Relaxed structures from a DFT study of the reaction Si-N + H2O → Si-OH + H-N of one molecule with one Si-N bond in hydrogenated amorphous silicon carbonitride (SiCN:H) with 39% H (modelled as Si36N22C28H54)

They can include metastable forms, forms that only their symmetry keeps from distorting, and reference structures, such as a clean host or a free molecule. Many lattices were held, and may come from another functional. Learned potentials proposed many of the starting structures, and made any amorphous part.

A cell of the film after the reaction (28 C, 56 H, 22 N, 1 O and 36 Si atoms), relaxed in r2SCAN+rVV10:
143
Lattice="11.5693 0.2679 -0.4327 0.2692 11.4984 0.0281 -0.4302 0.0328 11.6362" pbc="T T T"
C 7.871 11.036 0.117
H 8.252 3.37 0.173
C 5.462 6.965 0.181
Si 8.81 0.959 0.272
N 4.966 3 0.323
H 0.332 3.495 0.467
H 0.482 5.416 0.452
C 0.148 2.446 0.691
H 11.518 8.506 0.697
H 3.58 9.788 0.656
C 8.008 2.587 0.909
Si 3.435 3.71 0.868
H 6.246 6.868 0.94
Si 3.784 6.84 0.969
C 0.808 8.909 1.046
Si 1.746 1.571 1.131
H 10.984 2.717 1.064
Si 0.366 10.707 1.136
H 4.792 10.851 1.05
C 5.043 0.297 1.201
C 10.161 0.274 1.513
Si 6.279 3.103 1.489
H 8.586 2.875 1.805
H 6.466 4.537 1.832
C 3.507 5.242 1.847
Si 6.977 11.078 1.803
N 1.773 11.49 1.797
H 10.686 1.176 1.864
C 2.866 2.481 2.223
H 0.471 6.53 2.175
H 4.235 8.946 2.191
H 4.435 5.066 2.418
C 3.601 8.074 2.39
Si 4.277 1.303 2.553
Si 1.783 8.502 2.593
N 6.289 9.841 2.841
N 5.691 2.263 2.915
N 7.803 0.44 2.953
C 1.057 6.879 3.033
H 6.894 9.069 3.124
H 9.491 9.728 3.189
Si 9.669 11.208 3.186
Si 2.322 5.562 3.305
Si 2.095 11.379 3.476
H 5.797 6.872 3.589
H 0.339 6.948 3.849
N 1.518 9.779 3.751
C 3.625 0.131 3.862
Si 2.06 2.731 3.891
Si 6.825 1.479 3.956
H 9.703 2.755 3.964
N 1.336 4.294 3.969
Si 4.438 7.376 3.959
N 0.984 1.324 4.086
Si 5.322 10.425 4.212
H 10.044 4.771 4.467
N 3.515 5.96 4.545
H 6.891 3.611 4.649
O 10.516 5.61 4.593
N 7.555 2.838 4.699
H 1.183 9.472 4.652
N 10.619 11.522 4.707
Si 11.334 1.481 4.873
N 10.162 2.755 4.882
C 5.876 0.405 5.122
H 5.482 4.376 5.064
C 4.765 8.843 5.126
H 9.614 8.473 5.233
Si 0.522 5.038 5.338
Si 4.136 1.081 5.427
C 3.21 2.788 5.406
Si 4.079 4.571 5.491
H 1.039 6.384 5.641
H 3.843 9.077 5.679
Si 8.747 2.956 5.92
H 5.514 8.528 5.869
H 8.407 9.588 5.906
H 6.495 0.24 6.011
H 8.562 5.461 6.035
C 9.406 9.16 6.061
H 1.574 10.085 6.176
Si 10.704 10.491 6.181
H 0.896 8.439 6.289
N 0.876 4.087 6.695
C 8.613 4.623 6.734
C 0.865 9.449 6.725
N 0.688 1.366 6.753
Si 1.876 2.704 6.804
N 3.779 0.281 6.902
H 4.431 10.834 6.934
H 9.38 8.565 6.981
N 8.307 1.805 7.162
N 4.069 4.997 7.158
H 7.325 2.067 7.321
H 7.698 4.619 7.341
H 0.194 4.121 7.449
H 9.449 4.817 7.416
H 3.697 5.9 7.435
H 5.426 2.938 7.798
C 10.625 11.4 7.875
H 7.178 10.757 8.011
Si 0.31 0.772 8.314
Si 4.268 3.737 8.317
H 2.962 8.646 8.314
Si 8.759 0.726 8.42
C 2.786 2.587 8.427
Si 1.719 9.476 8.374
Si 3.292 0.769 8.46
H 0.824 5.871 8.572
N 7.745 11.109 8.778
H 11.165 5.056 8.859
C 2.059 11.246 8.86
H 11.044 6.818 9.055
H 9.318 8.533 9.215
H 5.573 1.149 9.278
C 0.172 5.711 9.436
Si 10.937 10.292 9.418
N 0.159 2.149 9.459
H 4.641 4.311 9.624
N 0.668 8.855 9.636
C 4.68 0.703 9.726
H 5.213 11.148 9.929
H 8.441 2.528 9.996
Si 1.768 2.678 9.996
H 6.725 9.071 10.002
C 9.472 9.271 10.019
C 8.97 1.571 10.127
Si 7.81 10.073 10.195
Si 10.771 1.805 10.374
H 3.641 9.519 10.605
Si 1.917 11.266 10.687
H 9.788 8.694 10.893
Si 1.102 5.55 11.027
C 0.055 11.28 11.036
N 2.008 4.067 11.053
H 5.173 6.205 11.074
C 2.305 1.384 11.215
Si 1.431 8.523 11.185
H 6.619 11.58 11.23
H 5.168 7.961 11.317
C 2.801 9.746 11.271
Si 4.149 1.39 11.389
N 2.07 6.933 11.389

A cell of the film with the gas or its products, at a minimum along the reaction's path (28 C, 56 H, 22 N, 1 O and 36 Si atoms), relaxed in r2SCAN+rVV10:
143
Lattice="11.2505 -0.0813 -0.3651 -0.0861 11.3931 0.3412 -0.3669 0.3356 11.7494" pbc="T T T"
H 9.335 2.848 -0.168
Si 7.042 0.398 -0.117
H 10.391 4.281 -0.056
Si 10.99 8.131 0.014
C 9.386 3.9 0.137
H 3.545 0.866 0.179
H 6.043 1.427 0.279
Si 3.981 6.349 0.343
Si 2.515 8.679 0.344
Si 5.416 9.016 0.335
H 9.273 9.63 0.571
N 0.118 6.582 0.748
N 9.484 8.643 0.665
N 1.001 9.348 0.822
Si 8.163 7.54 0.858
N 2.62 7.124 1.062
N 3.919 9.447 1.136
H 9.179 3.93 1.213
H 6.037 5.211 1.205
C 6.62 8.364 1.596
C 5.195 5.725 1.682
H 8.868 11.186 1.678
C 7.784 11.306 1.808
H 10.968 4.573 2.006
H 7.76 0.774 2.139
Si 1.236 6.584 2.116
H 4.633 4.966 2.244
N 8.752 6.536 2.219
H 8.202 5.675 2.306
H 10.154 5.909 2.264
O 11.039 5.395 2.513
Si 0.929 9.533 2.522
H 9.353 9.306 2.746
Si 7.115 9.798 2.719
Si 5.753 7.123 2.811
H -0.069 10.593 2.773
Si 3.956 9.337 2.904
N 0.511 7.94 3.052
N 2.286 5.677 3.184
H 1.983 1.143 3.258
H 5.319 11.386 3.328
H 4.204 2.99 3.357
N 2.406 9.919 3.359
H 9.671 1.027 3.549
C 5.456 10.311 3.524
N 4.27 7.711 3.581
C 8.653 9.175 3.588
H 1.856 4.888 3.673
H 9.479 3.739 3.794
Si 8.613 7.339 3.845
H -0.016 3.521 4.014
N 6.943 6.923 4.105
C 1.874 0.914 4.324
C 10.43 3.665 4.34
H 5.344 2.049 4.353
C 4.48 2.726 4.386
Si 3.119 6.624 4.376
C 9.286 0.561 4.461
H 8.212 0.773 4.539
H 0.881 1.277 4.619
H 6.119 4.868 4.568
H 5.484 10.193 4.617
Si 0.339 7.954 4.77
Si 9.538 10.13 4.892
Si 1.81 10.499 4.888
H 10.31 2.808 5.005
H 6.557 6.845 5.041
C 10.049 6.912 5.082
H 9.764 1.043 5.32
Si 3.033 1.984 5.272
Si 5.012 4.27 5.324
N 1.932 7.479 5.346
C 0.099 9.796 5.265
N 1.981 3.305 5.537
Si 10.553 5.124 5.51
N 3.707 5.441 5.547
H 1.065 2.96 5.811
H 8.312 4.603 6.25
Si 2.379 4.665 6.474
H 7.917 9.245 6.515
C 8.998 9.466 6.561
C 2.442 10.01 6.572
C 9.305 4.53 6.719
N 0.809 5.284 6.746
H 5.032 10.696 6.7
N 3.586 1.373 6.837
H 6.452 2.969 6.77
Si 9.91 7.83 6.817
H 9.49 3.466 6.929
Si 2.132 8.11 6.944
C 5.623 3.664 6.996
H 6.802 6.056 7.062
Si 0.632 10.013 7.075
H 8.905 0.593 7.449
Si 3.737 11.016 7.377
H 0.743 5.992 7.482
H 4.266 7.49 7.626
Si 4.251 2.704 7.831
C 0.441 8.261 7.761
H 6.377 8.41 7.918
Si 9.306 10.594 8.025
C 3.069 4.168 8.129
Si 6.369 5.026 8.063
N 9.014 7.083 8.146
C 3.318 7.455 8.184
Si 9.258 5.362 8.345
H 6.346 11.226 8.396
C -0.064 10.752 8.637
H 0.35 0.329 8.683
H 2.175 3.821 8.674
N 6.041 8.624 8.857
N 3.805 10.483 9.029
H 6.052 1.798 9.051
H 8.019 3.476 9.124
H 10.526 5.11 9.102
Si 3.61 5.723 9.063
C 7.815 4.556 9.156
N 5.345 5.861 9.181
C 4.989 1.887 9.306
Si 6.583 10.195 9.435
Si 3.49 8.782 9.538
Si 0.465 9.059 9.454
C 8.393 9.878 9.489
Si 8.84 8.036 9.626
Si 4.314 0.257 9.921
Si 5.919 7.303 9.991
H 4.933 2.588 10.149
N 10.49 8.34 10.079
N 1.961 8.977 10.347
H 8.897 10.357 10.336
H 2.45 1.718 10.398
H 7.664 1.395 10.729
C 3.01 5.432 10.825
C 2.857 0.852 10.941
Si 7.693 5.135 10.907
H 1.914 5.366 10.871
C 7.632 7.051 10.862
H 3.381 4.414 11.026
C 4.511 7.984 10.97
C 5.72 10.759 11.042
H 1.954 11.538 11.426
H 6.429 4.655 11.524
H 0.162 6.566 11.635

A cell of the film with the gas or its products, at a minimum along the reaction's path (28 C, 56 H, 22 N, 1 O and 36 Si atoms), relaxed in r2SCAN+rVV10:
143
Lattice="11.2505 -0.0813 -0.3651 -0.0861 11.3931 0.3412 -0.3669 0.3356 11.7494" pbc="T T T"
Si 6.982 0.4 -0.063
H 8.978 2.766 0.107
C 9.279 3.821 0.15
H 3.526 0.838 0.222
Si 4.175 6.221 0.226
Si 10.963 7.921 0.157
H 5.984 1.448 0.289
H 1.242 3.928 0.387
H 10.661 5.615 0.434
Si 2.505 8.482 0.379
Si 5.388 8.973 0.38
H 9.289 9.523 0.454
N 9.467 8.562 0.718
N 2.671 6.828 0.822
Si 8.103 7.507 0.981
N 1.004 9.05 0.958
H 9.329 4.094 1.207
O 1.573 4.22 1.241
N -0.014 6.426 1.212
N 3.845 9.286 1.175
H 6.143 5.165 1.405
Si 1.57 5.824 1.632
C 5.236 5.691 1.721
C 6.57 8.365 1.674
H 8.774 11.147 1.731
C 7.699 11.319 1.87
H 7.712 0.796 2.196
H 4.611 4.945 2.235
H 9.464 6.049 2.232
N 8.614 6.585 2.379
H 11.01 7.328 2.427
Si 0.819 9.546 2.577
H -0.005 10.782 2.622
Si 7.016 9.829 2.799
Si 5.688 7.11 2.88
Si 3.847 9.281 2.947
H 9.244 9.396 2.9
H 10.918 4.716 3.057
H 2.195 1.031 3.2
N 2.031 5.719 3.268
N 0.057 8.22 3.324
H 5.143 11.373 3.309
H 4.059 3.041 3.353
N 2.292 9.826 3.434
C 5.316 10.311 3.543
H 9.542 1.1 3.635
N 4.141 7.66 3.582
H 9.32 4.231 3.654
H 1.792 4.814 3.683
C 8.533 9.277 3.737
C 10.39 4.271 3.901
H 10.736 3.24 3.998
Si 8.493 7.411 3.953
C 1.907 0.906 4.248
N 6.809 7.047 4.229
H 0.898 1.324 4.336
H 5.248 2.118 4.306
C 4.38 2.787 4.373
Si 2.939 6.66 4.397
H 5.998 4.963 4.545
C 9.223 0.701 4.603
H 5.337 10.236 4.641
H 8.164 0.953 4.745
Si 0.172 8.093 4.986
Si 9.434 10.246 5.041
Si 1.737 10.514 4.954
C 9.915 7.013 5.235
H 6.389 7.054 5.153
Si 2.964 1.997 5.268
Si 4.913 4.326 5.298
H 9.789 1.224 5.385
N 1.805 7.552 5.393
C 0.007 9.941 5.446
N 1.857 3.279 5.542
Si 10.487 5.239 5.492
N 3.569 5.457 5.528
H 0.942 2.924 5.812
H 8.331 4.379 6.246
Si 2.282 4.65 6.462
H 6.396 2.988 6.645
C 2.397 10.033 6.635
C 9.337 4.443 6.681
N 0.745 5.324 6.734
H 7.856 9.353 6.696
C 8.942 9.543 6.716
H 5.021 10.706 6.743
N 3.551 1.377 6.824
H 9.676 3.418 6.899
C 5.584 3.676 6.945
Si 9.829 7.879 6.93
H 6.936 5.962 6.967
Si 2.076 8.141 6.995
Si 0.608 10.076 7.228
Si 3.716 11.024 7.402
H 0.697 6.014 7.488
H 4.242 7.565 7.603
H 8.942 0.627 7.701
Si 4.232 2.705 7.803
C 0.392 8.282 7.839
H 6.479 8.478 7.933
Si 6.417 5.002 7.989
C 3.051 4.173 8.08
N 8.988 7.046 8.229
C 3.309 7.476 8.182
Si 9.312 10.606 8.204
Si 9.258 5.304 8.326
H 6.439 11.241 8.508
H 2.198 3.847 8.698
N 6.101 8.653 8.863
C -0.066 10.706 8.855
H 0.343 0.253 8.972
H 6.016 1.775 9.035
Si 3.68 5.722 8.966
N 5.409 5.913 9.048
H 8.009 3.42 9.122
C 7.813 4.503 9.138
H 10.533 5.053 9.074
N 3.787 10.475 9.055
C 4.954 1.878 9.292
Si 6.624 10.188 9.537
Si 3.48 8.774 9.561
Si 0.44 8.969 9.572
C 8.432 9.823 9.649
Si 8.849 7.954 9.745
Si 5.969 7.306 9.947
H 4.919 2.583 10.132
N 10.526 8.116 10.221
Si 4.205 11.641 10.286
N 1.966 8.924 10.399
H 2.387 1.656 10.455
H 8.953 10.306 10.483
C 3.272 5.284 10.732
H 7.612 1.369 10.77
H 3.77 4.31 10.831
H 2.202 5.106 10.859
Si 7.625 5.085 10.896
C 7.615 6.999 10.929
C 4.567 7.961 10.945
C 2.838 0.807 10.99
C 5.674 10.747 11.104
H 9.915 4.2 11.462
H 6.329 4.619 11.454
H 1.974 11.452 11.484

A cell of the film after the reaction (28 C, 56 H, 22 N, 1 O and 36 Si atoms), relaxed in r2SCAN+rVV10:
143
Lattice="11.2505 -0.0813 -0.3651 -0.0861 11.3931 0.3412 -0.3669 0.3356 11.7494" pbc="T T T"
H 10.307 3.862 -0.211
Si 6.977 0.402 -0.06
H 8.974 2.775 0.121
C 9.281 3.828 0.172
Si 4.168 6.225 0.232
Si 10.956 7.938 0.157
H 3.542 0.773 0.258
H 5.97 1.44 0.295
H 10.698 5.627 0.371
Si 2.5 8.49 0.381
Si 5.386 8.975 0.384
H 9.279 9.541 0.463
N 9.461 8.579 0.72
N 2.666 6.838 0.831
Si 8.103 7.514 0.98
N 1 9.066 0.955
O 1.4 4.288 1.081
H 9.285 4.103 1.23
N -0.035 6.444 1.215
N 3.843 9.291 1.179
H 2.022 3.633 1.415
H 6.137 5.165 1.402
Si 1.546 5.843 1.625
C 5.235 5.695 1.726
C 6.568 8.368 1.678
H 8.77 11.157 1.737
C 7.694 11.324 1.874
H 7.703 0.802 2.198
H 9.463 6.052 2.22
H 4.614 4.954 2.253
N 8.617 6.593 2.378
H 10.964 7.347 2.425
Si 0.817 9.549 2.578
H -0.006 10.786 2.634
Si 7.015 9.832 2.803
Si 5.691 7.113 2.883
Si 3.846 9.28 2.949
H 9.242 9.4 2.898
H 10.907 4.7 3.049
H 2.23 1.004 3.199
N 2.046 5.707 3.254
N 0.064 8.218 3.321
H 5.141 11.372 3.32
H 4.09 3.039 3.359
N 2.291 9.822 3.437
C 5.314 10.309 3.55
H 9.55 1.1 3.628
N 4.142 7.657 3.583
H 9.312 4.238 3.657
H 1.73 4.847 3.712
C 8.534 9.28 3.737
C 10.383 4.269 3.904
H 10.715 3.234 4.011
Si 8.494 7.413 3.953
C 1.921 0.903 4.245
N 6.812 7.048 4.231
H 0.911 1.324 4.309
H 5.259 2.115 4.33
C 4.39 2.785 4.385
Si 2.942 6.657 4.396
C 9.234 0.704 4.599
H 6 4.965 4.556
H 5.335 10.23 4.647
H 8.176 0.96 4.744
Si 0.172 8.092 4.985
Si 9.437 10.248 5.041
Si 1.739 10.51 4.957
C 9.915 7.017 5.234
H 6.395 7.05 5.156
Si 2.967 1.996 5.274
Si 4.915 4.329 5.311
H 9.803 1.227 5.379
N 1.803 7.545 5.392
C 0.01 9.941 5.446
N 1.858 3.28 5.538
Si 10.481 5.242 5.494
N 3.567 5.455 5.532
H 0.944 2.922 5.81
H 8.317 4.401 6.241
Si 2.28 4.648 6.468
C 2.399 10.027 6.636
H 6.391 2.988 6.661
C 9.323 4.451 6.678
N 0.739 5.318 6.734
H 7.856 9.358 6.694
C 8.942 9.547 6.715
H 5.021 10.71 6.747
N 3.547 1.377 6.829
H 9.651 3.422 6.892
Si 9.825 7.881 6.93
C 5.578 3.678 6.957
H 6.918 5.969 6.98
Si 2.072 8.133 6.997
Si 0.608 10.074 7.23
Si 3.715 11.021 7.406
H 0.687 5.992 7.503
H 4.236 7.548 7.615
H 8.941 0.63 7.699
Si 4.224 2.705 7.812
C 0.388 8.283 7.84
H 6.474 8.472 7.938
Si 6.409 5.005 8.003
C 3.041 4.169 8.09
N 8.982 7.05 8.227
C 3.3 7.468 8.192
Si 9.311 10.61 8.203
Si 9.257 5.307 8.328
H 6.431 11.238 8.507
H 2.185 3.841 8.703
N 6.094 8.65 8.867
C -0.067 10.709 8.854
H 0.344 0.256 8.971
H 6.012 1.77 9.031
Si 3.665 5.715 8.989
H 8.01 3.425 9.128
C 7.812 4.508 9.144
H 10.535 5.06 9.065
N 5.397 5.909 9.064
N 3.783 10.474 9.059
C 4.952 1.874 9.295
Si 6.62 10.186 9.536
Si 3.477 8.772 9.564
Si 0.438 8.972 9.573
C 8.429 9.825 9.645
Si 8.845 7.957 9.743
Si 5.965 7.303 9.955
H 4.923 2.58 10.135
N 10.521 8.122 10.222
Si 4.204 11.639 10.29
N 1.963 8.928 10.402
H 2.414 1.688 10.515
H 8.946 10.307 10.481
H 7.603 1.378 10.774
H 3.83 4.325 10.838
C 3.272 5.269 10.759
H 2.217 5.031 10.921
Si 7.637 5.086 10.906
C 7.614 7.004 10.932
C 2.844 0.804 11.008
C 4.563 7.962 10.951
C 5.674 10.746 11.105
H 6.337 4.624 11.459
H 1.962 11.461 11.467

A cell of the film after the gas was taken out (28 C, 54 H, 22 N and 36 Si atoms), relaxed in r2SCAN+rVV10:
140
Lattice="11.2505 -0.0813 -0.3651 -0.0861 11.3931 0.3412 -0.3669 0.3356 11.7494" pbc="T T T"
Si 7.024 0.381 -0.089
H 9.205 2.803 0.047
C 9.486 3.866 0.057
Si 10.953 8.03 0.118
H 3.543 0.804 0.214
H 6.005 1.399 0.288
H 0.144 5.873 0.293
Si 3.996 6.311 0.336
Si 2.513 8.671 0.347
Si 5.415 8.986 0.366
H 9.245 9.59 0.442
N 9.457 8.63 0.686
Si 8.14 7.5 0.926
N 0.98 9.261 0.859
N 2.606 7.092 1.027
H 9.583 4.179 1.097
N -0.029 6.472 1.101
N 3.904 9.414 1.16
H 6.024 5.17 1.27
C 6.599 8.338 1.641
C 5.165 5.693 1.708
H 8.831 11.154 1.705
C 7.751 11.296 1.839
H 9.648 6.208 2.037
Si 1.339 6.689 2.136
H 7.74 0.767 2.169
H 4.587 4.942 2.267
N 8.717 6.56 2.279
Si 0.915 9.545 2.551
Si 5.729 7.09 2.846
H 9.314 9.34 2.791
Si 7.092 9.79 2.76
H -0.077 10.613 2.78
Si 3.932 9.31 2.934
H 10.954 4.644 2.984
N 0.533 7.954 3.11
H 2.004 1.112 3.261
N 2.128 5.675 3.258
H 4.162 2.976 3.37
N 2.393 9.924 3.383
H 5.272 11.352 3.379
H 9.679 1.042 3.549
H 9.384 4.145 3.593
N 4.205 7.665 3.587
C 8.627 9.213 3.647
C 5.425 10.278 3.563
H 1.763 4.809 3.651
C 10.452 4.195 3.843
H 10.814 3.17 3.945
Si 8.58 7.347 3.852
N 6.898 6.977 4.153
C 1.862 0.902 4.326
H 5.3 2.039 4.369
C 4.44 2.722 4.401
Si 3.059 6.606 4.426
C 9.349 0.634 4.509
H 8.291 0.896 4.645
H 0.86 1.266 4.583
H 6.071 4.893 4.577
H 5.456 10.147 4.654
Si 0.317 7.983 4.823
Si 9.524 10.173 4.942
Si 1.798 10.495 4.925
H 6.513 6.942 5.092
C 10.02 6.971 5.113
H 9.908 1.145 5.304
Si 2.993 1.976 5.287
Si 4.979 4.263 5.331
C 0.087 9.817 5.321
Si 10.524 5.189 5.422
N 1.907 7.489 5.391
N 1.916 3.284 5.537
N 3.653 5.411 5.557
H 0.999 2.936 5.807
H 8.285 4.529 6.116
Si 2.323 4.638 6.482
C 9.282 4.469 6.576
H 7.909 9.27 6.559
C 8.99 9.486 6.608
C 2.434 10.003 6.608
N 0.759 5.279 6.709
H 5.03 10.715 6.721
H 6.415 2.954 6.766
H 9.502 3.407 6.764
Si 9.894 7.837 6.839
N 3.552 1.365 6.852
C 5.591 3.653 6.999
Si 2.12 8.104 6.986
H 6.782 6.038 7.067
Si 0.629 10.006 7.141
Si 3.731 11.011 7.399
H 0.683 5.975 7.456
H 8.919 0.576 7.565
H 4.263 7.475 7.637
Si 4.225 2.692 7.841
C 0.429 8.241 7.802
H 6.395 8.378 7.952
C 3.031 4.153 8.134
Si 6.357 5.002 8.065
N 9.026 7.029 8.149
Si 9.31 10.566 8.093
Si 9.252 5.285 8.245
C 3.32 7.44 8.204
H 6.405 11.174 8.441
H 2.148 3.807 8.698
C -0.068 10.691 8.737
H 0.343 0.254 8.82
H 10.541 4.997 8.95
N 6.048 8.587 8.889
H 6.045 1.771 9.021
N 3.814 10.464 9.046
H 7.996 3.431 9.099
C 7.823 4.518 9.119
Si 3.601 5.704 9.068
N 5.337 5.825 9.198
C 4.988 1.865 9.303
Si 0.452 8.977 9.519
C 8.43 9.793 9.543
Si 6.617 10.141 9.484
Si 3.507 8.763 9.555
Si 8.862 7.939 9.668
Si 5.932 7.258 10.017
H 4.96 2.565 10.148
N 10.532 8.147 10.179
Si 4.242 11.627 10.277
H 2.474 1.706 10.438
N 1.974 8.954 10.367
H 8.945 10.276 10.38
H 7.641 1.382 10.754
C 2.988 5.414 10.824
Si 7.742 5.085 10.897
H 1.891 5.403 10.871
C 7.639 7 10.891
C 2.869 0.823 10.961
H 3.32 4.384 11.025
C 4.52 7.955 10.991
C 5.723 10.728 11.069
H 10.094 4.279 11.315
H 1.958 11.512 11.41
H 6.497 4.577 11.532

A cell of the film with the gas or its products, at a minimum along the reaction's path (28 C, 56 H, 22 N, 1 O and 36 Si atoms), relaxed in r2SCAN+rVV10:
143
Lattice="11.5693 0.2679 -0.4327 0.2692 11.4984 0.0281 -0.4302 0.0328 11.6362" pbc="T T T"
Si 4.534 1.323 -0.156
H 5.477 7.884 -0.092
C 7.83 11.069 0.154
H 8.227 3.397 0.321
Si 8.774 0.985 0.353
N 4.916 2.972 0.428
C 5.323 6.893 0.352
H 0.356 3.452 0.6
H 0.439 5.351 0.617
H 3.516 9.726 0.736
C 0.141 2.408 0.812
H 11.369 8.45 0.76
C 7.971 2.592 1.028
Si 3.37 3.665 0.98
H 6.101 6.742 1.107
Si 3.625 6.777 1.115
H 4.737 10.807 1.118
Si 1.721 1.498 1.224
H 10.976 2.7 1.182
C 0.683 8.831 1.163
Si 0.303 10.662 1.232
C 5.004 0.242 1.275
C 10.124 0.286 1.591
Si 6.229 3.069 1.595
H 10.668 1.179 1.931
H 8.536 2.843 1.944
Si 6.931 11.015 1.855
N 1.74 11.408 1.877
H 6.38 4.501 1.974
C 3.316 5.183 1.997
C 2.858 2.393 2.306
H 4.017 8.898 2.346
H 11.521 6.841 2.453
C 3.42 7.997 2.529
Si 4.264 1.232 2.642
H 4.233 5.035 2.595
Si 1.608 8.415 2.746
N 6.231 9.761 2.885
N 7.742 0.35 3.002
N 5.673 2.195 3.014
H 6.824 8.975 3.154
H 9.586 9.757 3.328
Si 9.636 11.245 3.263
C 0.865 6.86 3.416
Si 2.073 5.447 3.471
Si 2.069 11.299 3.558
H 5.582 6.721 3.705
Si 2.039 2.622 3.946
N 1.093 4.074 3.948
N 1.411 9.743 3.856
Si 6.825 1.409 4.037
C 3.871 11.552 3.973
Si 4.248 7.284 4.086
N 0.988 1.227 4.172
H 7.26 3.586 4.323
Si 5.29 10.341 4.283
H 0.587 6.99 4.471
N 7.677 2.733 4.696
H 10.723 5.683 4.73
N 3.291 5.873 4.691
H 1.125 9.458 4.78
N 10.489 11.691 4.83
Si 11.327 1.545 4.938
N 10.452 3.049 4.958
H 5.394 4.366 4.973
C 5.862 0.342 5.204
C 4.685 8.77 5.206
Si -0.062 4.177 5.289
H 9.482 8.612 5.293
Si 4.113 1.022 5.507
C 3.179 2.732 5.48
Si 4.028 4.49 5.543
H 8.539 5.555 5.597
Si 8.909 3.093 5.832
H 3.791 9.072 5.774
H 5.417 8.43 5.953
H 8.286 9.726 5.973
H 6.46 0.179 6.108
C 9.279 9.288 6.13
H 1.478 10.096 6.27
Si 10.603 10.595 6.269
C 8.618 4.838 6.421
H 0.738 8.475 6.361
N 0.899 4.167 6.732
N 0.69 1.403 6.838
C 0.738 9.481 6.803
Si 1.863 2.732 6.912
H 1.461 5.011 6.862
N 3.762 0.234 6.992
H 7.674 4.87 6.979
H 9.244 8.684 7.043
H 4.463 10.808 7.049
H 9.417 5.179 7.09
N 8.478 2.056 7.216
N 4.081 4.878 7.221
H 7.511 2.389 7.35
H 4.449 5.795 7.489
H 5.458 2.77 7.991
H 7.158 10.937 8.003
C 10.584 11.464 7.96
O 5.207 7.492 8.289
Si 0.284 0.803 8.393
Si 4.309 3.644 8.404
H 2.811 8.604 8.354
Si 3.251 0.73 8.54
Si 8.762 0.887 8.463
C 2.777 2.566 8.522
Si 1.597 9.474 8.455
H 4.368 7.907 8.551
H 11.208 4.969 8.819
H 0.703 6.026 8.752
N 7.709 11.29 8.783
C 2.002 11.222 8.939
H 5.789 7.599 9.055
H 9.225 8.587 9.221
H 10.827 6.657 9.258
H 5.532 1.046 9.37
Si 10.858 10.32 9.488
N 0.145 2.131 9.569
C 0.065 5.661 9.562
H 4.677 4.288 9.682
N 0.566 8.847 9.725
C 4.621 0.648 9.822
H 6.617 9.245 9.937
C 9.359 9.327 10.026
H 8.469 2.624 10.127
Si 1.746 2.656 10.091
H 5.108 11.087 10.059
C 8.95 1.638 10.219
Si 7.739 10.206 10.173
Si 10.753 1.8 10.483
H 3.531 9.428 10.682
Si 1.861 11.229 10.769
H 9.625 8.754 10.92
Si 1.012 5.491 11.143
C -0.001 11.254 11.135
N 1.963 4.034 11.156
H 5.014 6.166 11.207
C 2.267 1.34 11.3
Si 1.321 8.48 11.284
H 6.573 11.652 11.313
C 2.71 9.689 11.36
N 1.964 6.894 11.482
